Relaxed surfaces of Ca2SrBiN (P4/mmm)

Miller indices refer to the conventional cell with roughly a = 4.9 Å, c = 5.1 Å. A slab's termination, or an adsorbate's site, needn't be the most stable one. Unless it was free, the lattice is the bulk crystal's, which may come from another functional.

A (001) slab (3 Bi, 6 Ca, 3 N and 3 Sr atoms), relaxed in PBEsol with the first 5 atoms held:
15
Lattice="4.8793 0 0 0 4.8793 0 0 0 28.2305" pbc="T T F"
N 0 0 12.832
Ca 2.44 0 12.832
Ca 0 2.44 12.832
Sr 0 0 15.398
Bi 2.44 2.44 15.398
N 0 0 7.728
Ca 2.44 0 7.704
Ca 0 2.44 7.704
Bi 2.44 2.44 10.154
Sr 0 0 10.265
N 0 0 17.981
Ca 2.44 0 17.998
Ca 0 2.44 17.998
Bi 2.44 2.44 20.269
Sr 0 0 20.56

A (211) slab (12 Bi, 24 Ca, 12 N and 12 Sr atoms), relaxed in PBEsol:
60
Lattice="7.0815 0 0 -0.7151 17.1845 0 0 0 27.4487" pbc="T T F"
Sr -0.071 17.08 7.667
Ca 0.317 8.527 7.901
Bi 1.708 2.833 8.726
Bi 1.345 11.398 8.732
Ca 5.096 2.649 8.969
Ca 4.742 11.219 8.974
N 0.985 15.687 9.025
N 1.336 7.126 9.054
Sr 3.312 5.807 9.372
Sr 2.954 14.374 9.386
Ca -0.054 5.568 9.819
Ca -0.407 14.142 9.821
N 5.162 4.175 10.594
Bi 5.154 8.45 10.642
N 4.806 12.751 10.596
Bi 4.787 17.042 10.612
Ca 1.263 17.162 10.725
Ca 1.652 8.55 10.793
Sr -0.017 2.734 11.774
Ca 3.423 2.899 11.764
Sr -0.367 11.314 11.783
Ca 3.075 11.477 11.78
Ca 5.165 5.674 12.625
Ca 4.809 14.258 12.614
Bi 1.713 5.607 12.73
Bi 1.353 14.194 12.718
N 1.859 1.358 12.802
N 1.509 9.947 12.828
Ca -0.178 8.453 13.742
Ca -0.537 17.044 13.706
Sr 3.002 17.044 13.694
Sr 3.365 8.453 13.754
N 5.222 6.954 14.647
N 4.857 15.55 14.621
Bi 5.368 2.705 14.719
Bi 5.013 11.303 14.731
Ca 1.916 2.639 14.824
Ca 1.557 11.239 14.835
Ca 3.659 5.413 15.684
Sr 0.017 5.579 15.675
Ca 3.291 14.02 15.669
Sr -0.348 14.183 15.665
Ca 5.103 8.335 16.723
Ca 4.715 16.947 16.656
Bi 1.579 8.455 16.837
Bi 1.213 17.047 16.807
N 1.92 4.137 16.855
N 1.56 12.746 16.852
Ca 0.054 2.744 17.63
Ca -0.309 11.354 17.627
Sr 3.769 2.506 18.077
Sr 3.413 11.123 18.062
N 5.746 1.186 18.394
N 5.381 9.81 18.424
Ca 1.986 5.664 18.48
Ca 1.624 14.278 18.475
Bi 5.374 5.479 18.723
Bi 5.021 14.099 18.716
Ca 6.049 16.97 19.548
Sr 6.437 8.417 19.782

A (101) slab (8 Bi, 16 Ca, 8 N and 8 Sr atoms), relaxed in PBEsol:
40
Lattice="7.0815 0 0 0 9.7586 0 0 0 29.5449" pbc="T T F"
Sr 6.892 0 7.959
Ca 3.925 4.879 8.188
N 1.568 0 9.485
Ca 1.852 2.456 9.513
Bi 5.497 2.495 9.53
N 2.152 4.879 9.481
Ca 1.852 7.303 9.513
Bi 5.497 7.264 9.53
Sr 3.735 0 11.031
Ca 0.113 4.879 11.071
Ca 0.174 0 11.353
Sr 3.68 4.879 11.444
N 5.509 0 13.004
Bi 2.025 2.392 12.989
Ca 5.58 2.438 13.004
N 5.627 4.879 13.026
Ca 5.58 7.32 13.004
Bi 2.025 7.367 12.989
Ca 3.771 0 14.628
Sr 0.451 4.879 14.694
Sr 0.264 0 14.851
Ca 4.026 4.879 14.917
N 2.17 0 16.519
Ca 2.216 2.441 16.541
N 2.287 4.879 16.541
Ca 2.216 7.318 16.541
Bi 5.771 2.488 16.556
Bi 5.771 7.271 16.556
Sr 4.117 0 18.101
Ca 0.541 4.879 18.192
Ca 0.602 0 18.473
Sr 4.061 4.879 18.514
Bi 2.3 2.385 20.015
Ca 5.944 2.423 20.032
Ca 5.944 7.335 20.032
Bi 2.3 7.374 20.015
N 5.645 0 20.064
N 6.228 4.879 20.06
Ca 3.871 0 21.357
Sr 0.905 4.879 21.586

A (110) slab (5 Bi, 10 Ca, 5 N and 5 Sr atoms), relaxed in PBEsol:
25
Lattice="5.1322 0 0 0 6.9004 0 0 0 32.6509" pbc="T T F"
Ca 2.566 1.516 8.192
Bi 0 0.133 9.41
Sr 0 3.622 9.366
N 2.566 3.254 9.515
Ca 2.566 5.303 10.96
Ca 2.566 1.853 11.352
Bi 0 3.48 12.864
Sr 0 6.886 12.867
N 2.566 6.874 12.883
Ca 2.566 5.117 14.545
Ca 2.566 1.66 14.656
N 2.566 3.406 16.325
Sr 0 3.453 16.325
Bi 0 6.892 16.325
Ca 2.566 1.66 17.995
Ca 2.566 5.117 18.106
Bi 0 3.48 19.787
Sr 0 6.886 19.783
N 2.566 6.874 19.768
Ca 2.566 1.853 21.299
Ca 2.566 5.303 21.69
N 2.566 3.254 23.136
Bi 0 0.133 23.241
Sr 0 3.622 23.284
Ca 2.566 1.516 24.459

A (112) slab (6 Bi, 12 Ca, 6 N and 6 Sr atoms), relaxed in PBEsol:
30
Lattice="6.9004 0 0 0 8.5997 0 0 0 27.7542" pbc="T T F"
Ca 3.569 0.16 7.499
Bi 3.565 3.173 8.714
Sr 0.115 2.902 8.824
N 3.565 7.31 8.963
Ca 1.897 6.009 9.707
Ca 5.227 6.006 9.712
N 0.114 4.552 10.599
Sr 3.563 0.327 10.827
Bi 0.114 0.317 10.894
Ca 1.864 3.219 11.825
Ca 5.266 3.217 11.825
Sr 0.114 6.137 12.803
N 3.564 1.877 12.88
Bi 3.564 6.109 12.867
Ca 1.839 0.443 13.877
Ca 5.289 0.441 13.877
Bi 0.114 3.374 14.887
N 0.114 7.606 14.874
Sr 3.565 3.346 14.951
Ca 1.816 6.266 15.929
Ca 5.315 6.264 15.93
Sr 0.113 0.557 16.927
Bi 3.564 0.567 16.861
N 3.565 4.931 17.155
Ca 1.777 3.477 18.042
Ca 5.347 3.474 18.047
N 0.114 2.173 18.792
Sr 3.565 6.581 18.931
Bi 0.114 6.31 19.04
Ca 0.118 0.724 20.255

A (103) slab (14 Bi, 28 Ca, 14 N and 14 Sr atoms), relaxed in PBEsol:
70
Lattice="9.7586 0 0 0 15.5115 0 0 0 26.7007" pbc="T T F"
Sr 0 15.235 7.767
Ca 0 7.58 8.071
N 0 5.479 8.575
Ca 2.676 5.568 8.56
Ca 7.083 5.568 8.56
N 4.879 5.154 8.735
Bi 2.435 13.33 8.688
Bi 7.323 13.33 8.688
Sr 4.879 10.968 9.164
Sr 0 11.081 9.25
Ca 0 3.274 9.524
Ca 4.879 3.093 9.593
N 0 0.946 9.86
Bi 2.372 8.617 10.084
Bi 7.386 8.617 10.084
Ca 2.515 0.721 10.193
Ca 7.244 0.721 10.193
N 4.879 0.916 10.326
Ca 4.879 14.087 10.658
Sr 4.879 6.392 10.89
Ca 0 14.038 10.912
Sr 0 6.267 11.052
N 0 11.727 11.633
N 4.879 11.697 11.624
Ca 2.45 11.8 11.609
Ca 7.309 11.8 11.609
Bi 2.433 3.977 11.762
Bi 7.326 3.977 11.762
Ca 4.879 9.471 12.426
Ca 0 9.469 12.493
Sr 4.879 1.64 12.657
Sr 0 1.678 12.685
N 4.879 7.16 13.321
N 0 7.143 13.38
Ca 2.44 7.152 13.35
Ca 7.319 7.152 13.35
Bi 2.44 14.907 13.35
Bi 7.319 14.907 13.35
Sr 4.879 12.625 14.016
Sr 0 12.663 14.044
Ca 4.879 4.834 14.207
Ca 0 4.832 14.275
Bi 2.446 10.326 14.938
Bi 7.312 10.326 14.938
Ca 2.429 2.503 15.092
Ca 7.329 2.503 15.092
N 0 2.606 15.077
N 4.879 2.577 15.068
Sr 4.879 8.036 15.649
Ca 4.879 0.265 15.789
Sr 0 7.911 15.811
Ca 0 0.217 16.043
N 0 13.387 16.375
Ca 2.364 13.582 16.507
Ca 7.394 13.582 16.507
Bi 2.507 5.686 16.616
Bi 7.251 5.686 16.616
N 4.879 13.357 16.84
Ca 0 11.21 17.108
Ca 4.879 11.029 17.177
Sr 4.879 3.222 17.451
Sr 0 3.335 17.537
Bi 2.444 0.973 18.013
Bi 7.315 0.973 18.013
N 0 9.15 17.966
Ca 2.203 8.735 18.141
Ca 7.555 8.735 18.141
N 4.879 8.825 18.126
Ca 4.879 6.723 18.63
Sr 4.879 14.58 18.933

A (100) slab (3 Bi, 6 Ca, 3 N and 3 Sr atoms), relaxed in PBEsol with the first 5 atoms held:
15
Lattice="4.8793 0 0 0 5.1322 0 0 0 27.5982" pbc="T T F"
Sr 0 0 12.579
N 0 2.566 12.579
Ca 2.44 2.566 12.579
Bi 2.44 0 15.019
Ca 0 2.566 15.019
Sr 0 0 7.54
N 0 2.566 7.823
Ca 2.44 2.566 7.815
Bi 2.44 0 10.02
Ca 0 2.566 10.152
Sr 0 0 17.475
N 0 2.566 17.469
Ca 2.44 2.566 17.524
Bi 2.44 0 19.811
Ca 0 2.566 19.841

A (113) slab (14 Bi, 28 Ca, 14 N and 14 Sr atoms), relaxed in PBEsol with the first 28 atoms held:
70
Lattice="12.0572 0 0 -3.9491 13.2236 0 0 0 26.1287" pbc="T T F"
Ca 4.264 3.074 11.532
Sr 10.293 3.074 11.532
Ca 3.277 6.38 11.532
Bi 9.305 6.38 11.532
Ca 2.29 9.686 11.532
Sr 8.318 9.686 11.532
Ca 1.302 12.992 11.532
Bi 7.331 12.992 11.532
N 3.277 0.979 12.298
N 1.302 7.59 12.298
Ca 1.302 2.189 13.064
Bi 7.331 2.189 13.064
Ca 0.315 5.495 13.064
Sr 6.344 5.495 13.064
Ca -0.672 8.801 13.064
Bi 5.356 8.801 13.064
Ca -1.66 12.107 13.064
Sr 4.369 12.107 13.064
N -0.672 3.4 13.831
N -2.647 10.012 13.831
Sr 4.369 1.305 14.597
Ca 10.398 1.305 14.597
Bi 3.382 4.611 14.597
Ca 9.41 4.611 14.597
Sr 2.395 7.917 14.597
Ca 8.423 7.917 14.597
Bi 1.407 11.223 14.597
Ca 7.436 11.223 14.597
Ca 11.119 1.782 8.44
Ca 8.327 11.208 8.44
Sr 4.003 4.798 8.484
Sr 2.007 11.404 8.52
Ca 10.001 4.73 8.593
Ca 8.957 8.121 8.562
Bi 5.258 1.543 8.661
Bi 3.304 8.221 8.67
N 9.276 2.789 9.301
N 7.319 9.369 9.298
N 7.885 13.147 9.308
Ca 7.137 3.86 9.93
Ca 6.114 7.303 9.946
Sr 2.209 0.662 9.969
Ca 8.133 0.744 9.984
Bi 1.12 3.976 10.013
Sr 0.372 7.318 9.993
Ca 5.25 10.468 9.984
Bi -0.816 10.528 10.072
N 5.219 5.161 10.64
N 3.274 11.781 10.674
N 7.468 5.829 15.489
N 5.464 12.433 15.454
Bi 1.446 0.463 16.057
Ca 7.437 0.523 16.145
Sr 0.258 3.673 16.135
Bi -0.49 7.014 16.116
Ca 4.554 10.247 16.145
Ca 6.573 3.688 16.182
Ca 5.55 7.131 16.199
Sr -1.579 10.328 16.16
N 5.368 1.622 16.831
N 3.411 8.202 16.828
N 0.853 11.067 16.821
Bi 9.384 2.77 17.459
Ca 2.686 6.261 17.536
Bi 7.429 9.448 17.467
Ca 3.73 2.869 17.567
Sr 8.685 6.193 17.645
Sr 6.731 12.81 17.609
Ca 1.569 9.209 17.689
Ca 0.411 13.006 17.689

A (310) slab (14 Bi, 28 Ca, 14 N and 14 Sr atoms), relaxed in PBEsol:
70
Lattice="10.2644 0 0 0 15.4297 0 0 0 26.2008" pbc="T T F"
Ca 2.566 0.225 7.814
Ca 2.566 8.281 8.051
Sr 5.366 6.244 8.404
Sr 10.031 6.244 8.404
Bi 0.078 13.815 8.473
Bi 5.055 13.815 8.473
N 2.566 6.184 8.604
N 7.698 5.886 8.814
Ca 7.698 11.637 9.216
Ca 2.566 11.766 9.29
Ca 2.566 3.925 9.408
N 2.566 1.539 9.671
Ca 7.698 3.856 9.711
Sr 5.207 1.415 9.946
Sr 10.19 1.415 9.946
Bi 0.097 9.27 9.929
Bi 5.036 9.27 9.929
N 7.698 1.602 10.255
Ca 7.698 14.685 10.4
Ca 7.698 7.161 10.692
Ca 2.566 14.649 10.781
Ca 2.566 6.89 10.896
N 7.698 12.309 11.45
Bi 0.093 4.568 11.536
Bi 5.04 4.568 11.536
N 2.566 12.335 11.518
Sr 0.003 12.375 11.489
Sr 5.129 12.375 11.489
Ca 2.566 10.043 12.338
Ca 7.698 10.065 12.288
Ca 7.698 2.123 12.448
Ca 2.566 2.26 12.513
N 7.698 7.747 13.048
Bi 0 0 13.1
Bi 5.132 0 13.1
Sr 0 7.715 13.1
Sr 5.132 7.715 13.1
N 2.566 7.683 13.153
Ca 7.698 13.17 13.688
Ca 2.566 13.307 13.752
Ca 2.566 5.365 13.913
Ca 7.698 5.386 13.863
Sr 5.136 3.055 14.712
N 7.698 3.095 14.683
Sr 10.261 3.055 14.712
Bi 5.225 10.862 14.665
Bi 10.172 10.862 14.665
N 2.566 3.121 14.751
Ca 7.698 8.54 15.305
Ca 7.698 0.78 15.419
Ca 2.566 8.268 15.508
Ca 2.566 0.745 15.801
N 2.566 13.827 15.946
Bi 5.229 6.16 16.271
Bi 10.168 6.16 16.271
Sr 0.075 14.015 16.255
Sr 5.058 14.015 16.255
Ca 2.566 11.573 16.49
N 7.698 13.89 16.53
Ca 7.698 11.504 16.793
Ca 7.698 3.664 16.911
Ca 2.566 3.793 16.985
N 2.566 9.544 17.387
N 7.698 9.245 17.596
Bi 5.21 1.615 17.728
Bi 10.187 1.615 17.728
Sr 0.233 9.185 17.797
Sr 4.899 9.185 17.797
Ca 7.698 7.148 18.15
Ca 7.698 15.205 18.387

A (102) slab (12 Bi, 24 Ca, 12 N and 12 Sr atoms), relaxed in PBEsol:
60
Lattice="9.7586 0 0 0 11.0259 0 0 0 29.027" pbc="T T F"
Bi 2.495 8.953 7.902
Ca 0.044 3.265 8.089
Ca 2.979 1.059 8.244
N 9.527 1.338 8.909
Ca 7.163 1.354 8.897
Sr 4.707 6.622 8.863
Sr 0.124 6.861 8.854
N 4.962 1.003 9.075
Ca 0.244 10.265 9.811
Bi 7.386 4.682 9.901
Bi 2.329 4.594 10.038
Ca 4.735 10.057 10.075
Sr 4.766 2.481 10.976
N 4.925 7.799 11.021
N 9.709 7.945 10.984
Ca 2.413 7.931 11.102
Sr 0.039 2.322 11.209
Ca 7.318 7.877 11.236
Bi 7.276 0.237 12.233
Ca 9.744 5.705 12.215
Bi 2.442 0.245 12.346
Ca 4.855 5.722 12.272
Sr 9.753 9.153 13.341
Ca 2.427 3.58 13.421
N 4.86 3.604 13.379
Ca 7.29 3.555 13.358
N 9.735 3.615 13.403
Sr 4.85 9.08 13.404
Ca 4.861 1.412 14.42
Bi 2.422 6.934 14.513
Bi 7.301 6.94 14.514
Ca 9.74 1.436 14.607
Sr 9.729 4.794 15.623
N 4.855 10.259 15.624
Ca 7.306 10.294 15.606
N 9.739 10.27 15.648
Sr 4.874 4.721 15.686
Ca 2.411 10.319 15.669
Bi 7.321 2.603 16.681
Bi 2.397 2.611 16.794
Ca 4.864 8.169 16.812
Ca 9.734 8.152 16.755
Sr 4.919 0.526 17.818
Ca 2.439 5.997 17.791
Ca 7.292 5.943 17.925
N 4.829 5.929 18.043
N 0.046 6.075 18.006
Sr 9.645 0.367 18.051
Ca 9.614 3.818 18.952
Bi 7.209 9.28 18.989
Bi 2.507 9.192 19.126
Ca 5.124 3.609 19.216
N 0.083 1.845 19.952
Ca 2.284 1.494 20.13
N 4.648 1.51 20.118
Sr 5.003 7.013 20.173
Sr 9.586 7.252 20.164
Ca 7.858 1.789 20.783
Ca 4.923 10.609 20.938
Bi 7.374 4.921 21.125

A (301) slab (14 Bi, 28 Ca, 14 N and 14 Sr atoms), relaxed in PBEsol:
70
Lattice="9.7586 0 0 0 16.1513 0 0 0 26.2531" pbc="T T F"
Sr 0 0.107 7.833
Ca 0 8.802 7.87
N 0 2.318 8.536
Ca 2.667 2.234 8.558
Ca 7.091 2.234 8.558
Bi 2.396 10.697 8.567
Bi 7.363 10.697 8.567
N 4.879 2.637 8.747
Sr 0 4.838 9.186
Sr 4.879 4.988 9.235
Ca 0 12.78 9.35
Ca 4.879 12.895 9.28
N 0 7.391 9.669
Ca 2.519 7.562 10.006
Ca 7.24 7.562 10.006
Bi 2.421 15.415 9.992
Bi 7.337 15.415 9.992
N 4.879 7.276 10.191
Sr 4.879 9.773 10.582
Ca 4.879 1.591 10.781
Ca 0 1.716 10.844
Sr 0 9.805 10.932
Bi 2.405 4.223 11.474
Bi 7.354 4.223 11.474
Ca 2.442 12.183 11.537
Ca 7.316 12.183 11.537
N 4.879 12.249 11.57
N 0 12.253 11.583
Ca 4.879 6.603 12.348
Sr 4.879 14.667 12.328
Ca 0 6.591 12.426
Sr 0 14.674 12.374
N 0 0.989 13.13
Ca 2.44 0.972 13.127
N 4.879 0.955 13.123
Ca 7.319 0.972 13.127
Bi 2.44 9.048 13.127
Bi 7.319 9.048 13.127
Ca 4.879 11.504 13.827
Sr 0 3.428 13.925
Sr 4.879 3.422 13.88
Ca 0 11.493 13.905
N 0 5.847 14.683
N 4.879 5.843 14.67
Ca 2.437 5.912 14.717
Ca 7.322 5.912 14.717
Bi 2.474 13.872 14.779
Bi 7.284 13.872 14.779
Sr 4.879 8.291 15.321
Ca 4.879 0.228 15.409
Ca 0 0.354 15.472
Sr 0 8.322 15.671
N 0 10.819 16.062
Ca 2.36 10.534 16.247
Ca 7.398 10.534 16.247
Bi 2.458 2.681 16.261
Bi 7.301 2.681 16.261
N 4.879 10.705 16.584
Ca 4.879 5.315 16.903
Ca 0 5.201 16.973
Sr 0 13.108 17.018
Sr 4.879 13.258 17.067
N 0 15.459 17.506
Bi 2.483 7.399 17.686
Bi 7.275 7.399 17.686
N 4.879 15.777 17.717
Ca 2.212 15.862 17.695
Ca 7.547 15.862 17.695
Sr 4.879 1.837 18.42
Ca 4.879 9.294 18.384

A (113) slab (7 Bi, 14 Ca, 7 N and 7 Sr atoms), relaxed in PBEsol with the first 15 atoms held:
35
Lattice="6.9004 0 0 3.4502 11.5531 0 0 0 25.3624" pbc="T T F"
N 3.45 6.511 10.765
Ca 1.725 4.965 11.532
Ca 5.175 4.965 11.532
Bi 3.45 10.742 11.532
Sr 6.9 10.742 11.532
N 6.9 3.42 12.298
Ca 1.725 1.874 13.064
Ca 5.175 1.874 13.064
Sr 3.45 7.651 13.064
Bi 6.9 7.651 13.064
N 3.45 0.329 13.831
Bi 3.45 4.56 14.597
Sr 6.9 4.56 14.597
Ca 5.175 10.336 14.597
Ca 8.625 10.336 14.597
Ca 5.374 11.113 8.433
Ca 8.427 11.113 8.433
Sr 3.45 5.22 8.539
Bi 6.9 5.529 8.655
N 6.9 9.676 9.319
N 3.45 11.377 9.358
Bi 3.45 2.222 10.019
Sr 6.9 2.329 9.952
Ca 5.278 8.008 10.012
Ca 8.523 8.008 10.012
N 3.45 8.848 15.443
Sr 3.45 1.31 16.125
Bi 6.9 1.544 16.1
Ca 5.249 7.342 16.174
Ca 8.551 7.342 16.174
N 6.9 5.611 16.835
Bi 6.9 9.806 17.444
Ca 1.617 4.335 17.578
Ca 5.284 4.335 17.578
Sr 3.45 10.11 17.638
